Relaxed point defects in Ca3Cd2O5 (Immm)

Each is one defect in a periodic cell, named by the atoms that it adds and removes. Nearby atoms may have rearranged, and its site needn't be the most stable one. Unless it was free, the lattice is the bulk crystal's, which may come from another functional.

One interstitial H atom (Ca18Cd12HO30, charge +1), loosely relaxed in r2SCAN+rVV10:
61
Lattice="-5.0515 8.2984 2.3772 -5.0515 -8.2984 -2.3772 -3.3677 0 9.5088" pbc="T T T"
Ca -5.049 -8.291 -2.372
Ca -6.725 -6.597 0.017
O -5.051 -4.802 0.011
Cd -6.959 -3.429 0.008
Cd -3.143 -3.428 0.007
H -5.051 -2.533 0.017
O -8.418 -1.651 0.006
O -5.052 -1.568 0.008
O -1.683 -1.65 0.005
O -6.737 -3.331 2.343
O -3.364 -3.332 2.342
O -6.738 -6.632 2.382
Cd -5.05 -4.961 2.377
Ca -8.425 -1.703 2.391
O -10.104 0.016 2.385
O -6.75 -0.017 2.382
O -3.353 -0.015 2.384
Ca -5.054 1.65 2.386
Ca -8.43 1.7 2.393
O -6.681 3.265 2.379
O -3.425 3.264 2.38
Cd -5.052 4.967 2.385
Ca -5.05 -1.695 2.452
O -5.053 4.945 4.746
Ca -6.735 -6.578 4.759
O -8.422 -4.933 4.773
Cd -10.109 -3.313 4.766
Cd -6.739 -3.318 4.764
O -5.054 -1.657 4.767
O -8.419 -1.647 4.757
Ca -10.111 0.018 4.762
Ca -6.732 0.016 4.766
Ca -3.365 0.006 4.771
O -5.048 1.641 4.778
O -8.423 1.661 4.756
Cd -6.72 3.3 4.786
Cd -3.385 3.306 4.788
Ca -6.73 6.597 4.768
Ca -8.424 -1.69 7.077
Ca -5.043 -1.691 7.131
O -10.102 0.006 7.141
O -6.743 -0.001 7.144
O -3.361 0.012 7.144
Ca -8.424 1.708 7.134
Ca -5.048 1.706 7.144
O -10.104 3.367 7.134
O -6.734 3.352 7.144
Cd -8.41 4.982 7.137
O -6.732 6.645 7.138
Cd -8.417 -4.951 7.153
O -10.106 -3.329 7.184
O -6.73 -3.323 7.182
Ca -10.151 0.042 9.514
Ca -6.687 0.042 9.515
O -8.421 1.615 9.503
O -11.798 1.671 9.525
O -5.038 1.669 9.53
Cd -10.084 3.308 9.489
Cd -6.754 3.304 9.493
O -8.417 4.949 9.531
Ca -6.736 6.605 9.508
